Relaxed structures from a DFT study of the gas-phase insertion Ga(CH3)3 + SiCl2 → Ga(SiCl2CH3)(CH3)2

They can include metastable forms and fragments. Learned potentials proposed many of the starting structures.

A free molecule (3 C, 2 Cl, 1 Ga, 9 H and 1 Si atoms, singlet), relaxed in ωB97X-D3(BJ):
16
pbc="F F F"
Ga 0.31 0.867 0.049
C 1.801 0.701 1.323
H 2.508 1.542 1.251
H 1.392 0.697 2.349
H 2.353 -0.243 1.195
C -0.2 2.561 -0.801
H 0.341 3.427 -0.391
H 0.01 2.501 -1.883
H -1.283 2.734 -0.7
C -0.557 -2.747 -0.005
H 0.397 -3.018 -0.483
H -1.323 -3.474 -0.313
H -0.432 -2.807 1.088
Si -1.056 -1.027 -0.499
Cl -1.355 -1.05 -2.551
Cl -2.906 -0.663 0.372
